Relaxed structures: Fd-3m ZrW2(110) on Fm-3m PbSe(110)

2 cells of ZrW2(110) on 3 of PbSe(110), with [001] along [1-1-2]; the film is strained by −1.1% and −1.1% in the plane and +0.8% along its normal. The learned potential PET-MAD placed the film on the substrate, for up to three pairs of terminations. DFT then relaxed up to 6 Å on each side of the interface, with the rest of the substrate held and the rest of the film rigid, and the same atoms of each slab alone.

The interface (33 Pb, 33 Se, 40 W and 20 Zr atoms), relaxed in r2SCAN+rVV10:
126
Lattice="4.3452 6.145 0 -8.6904 6.145 0 0 0 50.4" pbc="T T F"
Pb 0.002 0.197 7.694
Se -0.003 2.987 7.657
Pb -4.344 6.342 7.694
Pb 0.002 6.342 7.694
Se -4.348 9.132 7.657
Se -0.003 9.132 7.657
Pb -2.175 3.083 9.6
Pb 2.17 3.083 9.6
Se -6.516 6.138 9.624
Se -2.171 6.138 9.624
Se 2.174 6.138 9.624
Pb -2.175 9.228 9.6
Pb 0.001 0.026 12.008
Se 0.002 3.039 12.008
Pb -4.344 6.171 12.008
Pb 0.001 6.171 12.008
Se -4.343 9.184 12.008
Se 0.002 9.185 12.008
Pb -2.173 3.072 14.09
Pb 2.173 3.073 14.09
Se -6.518 6.145 14.09
Se -2.173 6.145 14.09
Se 2.173 6.145 14.09
Pb -2.173 9.217 14.09
Pb 0 0 16.262
Se -4.345 3.072 16.262
Se 0 3.072 16.262
Pb -4.345 6.145 16.262
Pb 0 6.145 16.262
Se -4.345 9.217 16.262
Pb -2.173 3.072 18.435
Pb 2.173 3.073 18.435
Se -6.518 6.145 18.435
Se -2.173 6.145 18.435
Se 2.173 6.145 18.435
Pb -2.173 9.217 18.435
Pb 0 0 20.608
Se -4.345 3.072 20.608
Se 0 3.072 20.608
Pb -4.345 6.145 20.608
Pb 0 6.145 20.608
Se -4.345 9.217 20.608
Pb -2.173 3.072 22.78
Pb 2.173 3.073 22.78
Se -6.518 6.145 22.78
Se -2.173 6.145 22.78
Se 2.173 6.145 22.78
Pb -2.173 9.217 22.78
Se 0.02 9.181 24.932
Pb 0.033 6.011 25.04
Pb -4.255 6.054 24.982
Se -4.37 9.166 24.965
Se 0.023 2.989 25.077
Pb -4.407 12.199 25.111
Pb -2.158 8.849 26.91
Pb -2.207 2.858 27.043
Se -2.137 6.017 27.028
Se 2.141 6.046 27.024
Pb -6.505 9.104 27.201
Se -6.746 6.174 27.747
Pb -0.045 4.184 29.2
Pb -4.703 4.073 29.353
Pb -3.956 10.173 29.352
Se -4.284 7.119 29.799
Se 0.281 7.258 29.887
Se -0.49 1.175 29.966
W -6.619 6.452 30.497
W -2.108 7.922 30.655
W -2.187 3.226 30.766
W 2.27 4.602 30.83
W -2.158 10.207 31.923
Zr -3.773 5.549 32.038
W 2.164 7.053 32.025
W -4.302 11.705 31.979
Zr 0.598 2.51 32.095
Zr -0.542 5.545 32.056
Zr -4.927 8.63 32.055
W 0.005 8.665 32.092
W -6.511 6.328 33.338
W -2.171 7.856 33.338
W -2.148 3.25 33.366
W 2.181 4.783 33.379
Zr -0.527 0.944 34.707
Zr -4.883 4.017 34.711
W 0.012 4.018 34.747
W -2.16 5.559 34.723
W -4.333 7.088 34.717
Zr 0.555 7.093 34.72
W -6.502 8.619 34.737
Zr -3.778 10.169 34.695
W -2.16 3.248 36.087
W 2.185 4.784 36.087
W -6.505 6.32 36.087
W -2.16 7.856 36.087
Zr 0.556 2.479 37.442
Zr -3.789 5.551 37.442
Zr -0.529 5.552 37.442
W 2.188 7.088 37.442
Zr -4.875 8.625 37.442
W 0.013 8.623 37.442
W -2.158 10.16 37.442
W -4.332 11.696 37.442
W -2.158 3.248 38.783
W 2.185 4.783 38.784
W -6.504 6.321 38.783
W -2.16 7.855 38.784
Zr -0.542 0.922 40.159
Zr -4.887 3.995 40.159
W 0.014 4.013 40.171
W -2.156 5.55 40.173
W -4.331 7.086 40.171
Zr 0.571 7.104 40.157
W -6.501 8.623 40.173
Zr -3.775 10.176 40.157
W -2.154 3.246 41.566
W 2.19 4.78 41.564
W -6.5 6.319 41.566
W -2.155 7.852 41.564
Zr 0.53 2.444 42.686
Zr -3.815 5.517 42.686
Zr -0.501 5.588 42.687
W 2.196 7.084 42.747
W 0.021 8.619 42.749
Zr -4.846 8.661 42.687
W -2.149 10.156 42.747
W -4.324 11.692 42.749

The strained slab of Fd-3m ZrW2(110) alone (40 W and 20 Zr atoms), relaxed in r2SCAN+rVV10:
60
Lattice="4.3452 6.145 0 -8.6904 6.145 0 0 0 25.6" pbc="T T F"
W -2.097 3.272 6.852
W 2.12 4.623 6.851
W -6.441 6.343 6.852
W -2.225 7.696 6.851
W 2.185 7.02 7.929
W 0.012 8.556 7.93
W -2.16 10.092 7.93
W -4.333 11.629 7.93
Zr 0.553 2.409 8.041
Zr -3.792 5.482 8.041
Zr -0.529 5.486 8.041
Zr -4.875 8.559 8.041
W -2.159 3.183 9.339
W 2.182 4.713 9.339
W -6.503 6.255 9.339
W -2.163 7.785 9.339
Zr -0.534 0.871 10.688
Zr -4.879 3.944 10.688
W 0.012 3.948 10.727
W -2.161 5.484 10.726
W -4.333 7.02 10.727
Zr 0.558 7.024 10.688
W -6.506 8.557 10.727
Zr -3.788 10.097 10.687
W -2.161 3.18 12.066
W 2.184 4.716 12.066
W -6.506 6.252 12.066
W -2.161 7.788 12.066
Zr 0.555 2.411 13.421
Zr -3.79 5.483 13.421
Zr -0.53 5.484 13.421
W 2.187 7.02 13.421
Zr -4.875 8.557 13.421
W 0.012 8.556 13.421
W -2.159 10.092 13.421
W -4.333 11.628 13.421
W -2.159 3.18 14.762
W 2.185 4.715 14.763
W -6.504 6.253 14.762
W -2.161 7.788 14.763
Zr -0.543 0.854 16.138
Zr -4.888 3.927 16.138
Zr 0.57 7.036 16.136
Zr -3.775 10.108 16.136
W 0.013 3.945 16.15
W -2.157 5.482 16.152
W -4.332 7.018 16.15
W -6.502 8.555 16.152
W -2.155 3.179 17.545
W 2.189 4.712 17.543
W -6.5 6.251 17.545
W -2.156 7.784 17.543
Zr 0.53 2.376 18.665
Zr -3.816 5.449 18.665
Zr -0.501 5.521 18.666
W 2.195 7.016 18.726
Zr -4.847 8.593 18.666
W 0.02 8.552 18.728
W -2.15 10.088 18.726
W -4.325 11.624 18.728

The interface (33 Pb, 33 Se, 40 W and 20 Zr atoms), relaxed in r2SCAN+rVV10:
126
Lattice="4.3452 6.145 0 -8.6904 6.145 0 0 0 50.4" pbc="T T F"
Se -0.003 2.987 7.213
Se -4.348 9.132 7.213
Se -0.003 9.132 7.213
Pb 0.002 0.197 7.251
Pb -4.344 6.342 7.251
Pb 0.002 6.342 7.251
Pb -2.175 3.083 9.157
Pb 2.17 3.083 9.157
Se -6.516 6.138 9.181
Se -2.171 6.138 9.181
Se 2.174 6.138 9.181
Pb -2.175 9.228 9.157
Pb 0.001 0.026 11.564
Se 0.002 3.039 11.565
Pb -4.344 6.171 11.564
Pb 0.001 6.171 11.564
Se -4.343 9.184 11.565
Se 0.002 9.185 11.565
Pb -2.173 3.072 13.647
Pb 2.173 3.073 13.647
Se -6.518 6.145 13.647
Se -2.173 6.145 13.647
Se 2.173 6.145 13.647
Pb -2.173 9.217 13.647
Pb 0 0 15.819
Se -4.345 3.072 15.819
Se 0 3.072 15.819
Pb -4.345 6.145 15.819
Pb 0 6.145 15.819
Se -4.345 9.217 15.819
Pb -2.173 3.072 17.992
Pb 2.173 3.073 17.992
Se -6.518 6.145 17.992
Se -2.173 6.145 17.992
Se 2.173 6.145 17.992
Pb -2.173 9.217 17.992
Pb 0 0 20.164
Se -4.345 3.072 20.164
Se 0 3.072 20.164
Pb -4.345 6.145 20.164
Pb 0 6.145 20.164
Se -4.345 9.217 20.164
Pb -2.173 3.072 22.337
Pb 2.173 3.073 22.337
Se -6.518 6.145 22.337
Se -2.173 6.145 22.337
Se 2.173 6.145 22.337
Pb -2.173 9.217 22.337
Pb -4.378 6.19 24.524
Se -4.283 3.065 24.622
Pb 0.081 6.203 24.645
Se -4.417 9.237 24.567
Pb -0.036 0.079 24.66
Se -0.026 3.088 24.7
Se -2.158 6.014 26.458
Se -6.545 6.173 26.523
Pb -2.205 9.509 26.534
Pb 2.179 3.226 26.627
Pb -2.197 3.139 26.77
Se 2.251 6.226 26.938
Pb -3.966 7.38 28.56
Pb -0.569 7.402 28.684
Se 0.037 4.183 29.189
Se -4.448 4.31 29.173
Se -4.763 10.559 29.215
Pb -7.015 7.64 29.605
W 2.074 6.428 29.898
W -2.402 9.706 30.021
W 1.942 4.197 31.178
W -0.244 5.789 31.221
W -2.363 7.316 31.246
Zr -0.786 2.673 31.327
W -4.617 8.798 31.27
Zr -5.071 5.797 31.379
Zr 0.363 8.822 31.38
Zr -4.064 11.893 31.463
W -2.359 5.051 32.61
W 1.957 6.537 32.6
W -6.737 8.104 32.609
W -2.365 9.63 32.616
Zr 0.335 4.266 33.947
W -0.218 1.19 33.993
W -2.379 2.728 33.966
W -4.539 4.27 33.984
W -6.724 5.796 34.005
Zr -4.004 7.339 33.986
Zr -0.747 7.324 33.961
Zr -5.117 10.377 33.973
W 1.96 6.559 35.33
W -2.379 9.637 35.339
W -2.37 5.035 35.351
W -6.73 8.108 35.352
Zr -0.75 2.728 36.701
W 1.967 4.264 36.701
Zr -5.096 5.801 36.701
W -0.208 5.8 36.701
W -2.379 7.336 36.701
W -4.553 8.872 36.701
Zr 0.335 8.872 36.701
Zr -4.01 11.945 36.701
W -2.377 5.038 38.047
W 1.966 6.569 38.045
W -6.722 8.11 38.047
W -2.379 9.641 38.045
W -0.183 1.201 39.409
W -2.372 2.751 39.411
W -4.528 4.274 39.409
Zr 0.331 4.254 39.435
W -6.718 5.824 39.411
Zr -4.014 7.327 39.435
Zr -0.764 7.312 39.42
Zr -5.11 10.384 39.42
W 1.968 6.567 40.709
W -2.377 9.64 40.709
W -2.372 5.036 40.852
W -6.717 8.109 40.852
Zr -0.786 2.676 42.008
Zr -5.132 5.749 42.008
Zr 0.299 8.808 41.993
Zr -4.047 11.881 41.993
W 1.969 4.226 42.112
W -0.235 5.784 42.115
W -2.377 7.299 42.112
W -4.58 8.856 42.115
W 1.968 6.566 43.182
W -2.377 9.639 43.182

The strained slab of Fd-3m ZrW2(110) alone (40 W and 20 Zr atoms), relaxed in r2SCAN+rVV10:
60
Lattice="4.3452 6.145 0 -8.6904 6.145 0 0 0 26.88" pbc="T T F"
W 1.914 6.559 6.899
W -2.431 9.632 6.899
Zr -0.822 2.69 8.042
W 1.915 4.233 8.018
Zr -5.167 5.762 8.042
W -0.279 5.784 8.018
W -2.431 7.306 8.018
W -4.624 8.857 8.018
Zr 0.242 8.803 8.094
Zr -4.103 11.875 8.094
W -2.414 5.047 9.297
W -6.759 8.12 9.297
W 1.913 6.558 9.412
W -2.432 9.63 9.412
W -0.245 1.194 10.718
W -2.425 2.735 10.718
W -4.591 4.266 10.718
Zr 0.285 4.256 10.698
W -6.77 5.807 10.718
Zr -4.06 7.328 10.698
Zr -0.809 7.316 10.719
Zr -5.155 10.389 10.719
W -2.423 5.034 12.08
W 1.918 6.565 12.095
W -6.768 8.107 12.08
W -2.427 9.637 12.095
Zr -0.795 2.729 13.44
W 1.922 4.264 13.441
Zr -5.14 5.802 13.44
W -0.252 5.8 13.441
W -2.423 7.337 13.441
W -4.597 8.873 13.441
Zr 0.291 8.873 13.441
Zr -4.054 11.946 13.441
W -2.421 5.038 14.787
W 1.922 6.569 14.784
W -6.766 8.111 14.787
W -2.424 9.642 14.784
W -0.227 1.202 16.148
W -4.572 4.275 16.148
W -2.417 2.752 16.151
Zr 0.286 4.255 16.175
W -6.762 5.824 16.151
Zr -4.059 7.327 16.175
Zr -0.809 7.313 16.159
Zr -5.154 10.385 16.159
W 1.924 6.568 17.449
W -2.422 9.64 17.449
W -2.416 5.037 17.592
W -6.761 8.109 17.592
Zr -0.831 2.677 18.748
Zr -5.176 5.75 18.748
Zr 0.254 8.809 18.732
Zr -4.091 11.882 18.732
W 1.924 4.227 18.852
W -0.279 5.784 18.854
W -2.421 7.3 18.852
W -4.625 8.857 18.854
W 1.924 6.567 19.921
W -2.421 9.64 19.921

The interface (33 Pb, 33 Se, 40 W and 20 Zr atoms), relaxed in r2SCAN+rVV10:
126
Lattice="4.3452 6.145 0 -8.6904 6.145 0 0 0 50.4" pbc="T T F"
Se -0.003 2.987 7.223
Se -4.348 9.132 7.223
Se -0.003 9.132 7.223
Pb 0.002 0.197 7.26
Pb -4.344 6.342 7.26
Pb 0.002 6.342 7.26
Pb -2.175 3.083 9.166
Pb 2.17 3.083 9.166
Se -6.516 6.138 9.191
Se -2.171 6.138 9.191
Se 2.174 6.138 9.191
Pb -2.175 9.228 9.166
Pb 0.001 0.026 11.574
Se 0.002 3.039 11.575
Pb -4.344 6.171 11.574
Pb 0.001 6.171 11.574
Se -4.343 9.184 11.575
Se 0.002 9.185 11.575
Pb -2.173 3.072 13.656
Pb 2.173 3.073 13.656
Se -6.518 6.145 13.656
Se -2.173 6.145 13.656
Se 2.173 6.145 13.656
Pb -2.173 9.217 13.656
Pb 0 0 15.829
Se -4.345 3.072 15.829
Se 0 3.072 15.829
Pb -4.345 6.145 15.829
Pb 0 6.145 15.829
Se -4.345 9.217 15.829
Pb -2.173 3.072 18.002
Pb 2.173 3.073 18.002
Se -6.518 6.145 18.002
Se -2.173 6.145 18.002
Se 2.173 6.145 18.002
Pb -2.173 9.217 18.002
Pb 0 0 20.174
Se -4.345 3.072 20.174
Se 0 3.072 20.174
Pb -4.345 6.145 20.174
Pb 0 6.145 20.174
Se -4.345 9.217 20.174
Pb -2.173 3.072 22.347
Pb 2.173 3.073 22.347
Se -6.518 6.145 22.347
Se -2.173 6.145 22.347
Se 2.173 6.145 22.347
Pb -2.173 9.217 22.347
Se -4.301 3.054 24.594
Pb -4.325 6.105 24.592
Pb -0.032 6.181 24.633
Pb 4.288 6.161 24.596
Se -0.051 3.074 24.668
Se -4.336 9.206 24.664
Se -6.493 6.036 26.541
Pb 2.15 3.243 26.642
Se 2.127 6.167 26.573
Pb -2.19 9.225 26.629
Pb -2.101 3.111 26.745
Se -2.227 6.093 26.721
Pb -4.536 6.07 28.773
Se -4.267 8.858 28.941
Pb 3.672 5.533 29.396
Se -7.402 7.743 29.359
Pb -0.327 4.301 29.477
Se -0.459 8.385 30.01
W -2.5 3.27 31.209
Zr -6.284 9.314 31.244
Zr -2.982 9.393 31.25
W -0.412 1.728 31.281
W -4.646 4.748 31.274
W -6.808 6.203 31.3
Zr -1.986 6.283 31.347
Zr 1.284 6.348 31.287
W -0.312 4.017 32.535
W -4.659 11.687 32.514
W -4.664 7.058 32.556
W -0.293 8.598 32.63
Zr -1.935 1.704 33.929
Zr -3.042 4.74 33.937
Zr -6.283 4.756 33.936
W 1.868 4.757 33.895
W -0.31 6.285 33.935
Zr -7.387 7.815 33.905
W -2.498 7.833 33.92
W -4.659 9.371 33.89
W -0.309 3.987 35.291
W -4.666 7.066 35.296
W -0.317 8.591 35.315
W -4.661 11.668 35.285
W -0.313 1.684 36.651
W -2.488 3.219 36.652
W -4.659 4.756 36.651
W -6.833 6.292 36.652
Zr -1.945 6.292 36.652
Zr 1.315 6.293 36.651
Zr -6.29 9.365 36.652
Zr -3.03 9.366 36.651
W -0.316 3.988 38.007
W -4.661 7.061 38.007
W -0.316 8.597 38.007
W -4.661 11.67 38.007
Zr -1.945 1.68 39.39
Zr -6.29 4.753 39.39
Zr -3.029 4.757 39.389
W 1.86 4.754 39.354
W -0.311 6.291 39.354
Zr -7.374 7.829 39.389
W -2.485 7.826 39.354
W -4.656 9.364 39.354
W -0.309 3.991 40.719
W -4.655 7.063 40.719
W -0.314 8.59 40.717
W -4.659 11.663 40.717
Zr -1.947 6.279 42.011
Zr 1.327 6.297 42.011
Zr -6.292 9.351 42.011
Zr -3.018 9.37 42.011
W -0.309 1.676 42.148
W -2.482 3.213 42.145
W -4.655 4.749 42.148
W -6.827 6.286 42.145
W -0.229 4.102 43.198
W -4.575 7.174 43.198
W -0.392 8.473 43.2
W -4.737 11.546 43.2

The strained slab of Fd-3m ZrW2(110) alone (40 W and 20 Zr atoms), relaxed in r2SCAN+rVV10:
60
Lattice="4.3452 6.145 0 -8.6904 6.145 0 0 0 25.6" pbc="T T F"
W -0.333 1.697 6.845
W -2.505 3.234 6.846
W -4.679 4.769 6.845
W -6.85 6.307 6.846
Zr -2.001 6.251 6.869
Zr 1.335 6.361 6.869
Zr -6.347 9.324 6.869
Zr -3.01 9.433 6.869
W -0.34 3.993 8.089
W -4.685 7.065 8.089
W -0.327 8.62 8.089
W -4.672 11.692 8.089
Zr -1.95 1.716 9.45
Zr -6.295 4.789 9.45
Zr -3.062 4.751 9.45
Zr -7.407 7.824 9.45
W 1.839 4.77 9.451
W -0.334 6.306 9.451
W -2.506 7.843 9.451
W -4.679 9.379 9.451
W -0.332 4.004 10.833
W -4.677 7.077 10.833
W -0.335 8.608 10.833
W -4.681 11.681 10.833
W -0.332 1.697 12.179
W -2.506 3.233 12.179
W -4.677 4.77 12.179
W -6.852 6.306 12.179
Zr -1.963 6.306 12.18
Zr 1.296 6.307 12.179
Zr -6.309 9.379 12.18
Zr -3.049 9.38 12.179
W -0.335 4.002 13.535
W -4.68 7.075 13.535
W -0.334 8.611 13.535
W -4.68 11.684 13.535
Zr -1.963 1.694 14.918
Zr -6.309 4.766 14.918
Zr -3.047 4.771 14.917
W 1.841 4.768 14.882
W -0.33 6.305 14.882
Zr -7.393 7.843 14.917
W -2.504 7.84 14.882
W -4.675 9.377 14.882
W -0.328 4.005 16.246
W -4.673 7.077 16.246
W -0.333 8.604 16.245
W -4.678 11.677 16.245
Zr -1.966 6.292 17.539
Zr 1.308 6.311 17.539
Zr -6.311 9.365 17.539
Zr -3.037 9.384 17.539
W -0.328 1.69 17.675
W -2.5 3.227 17.673
W -4.673 4.763 17.675
W -6.846 6.299 17.673
W -0.248 4.116 18.726
W -4.593 7.188 18.726
W -0.411 8.487 18.727
W -4.756 11.559 18.727
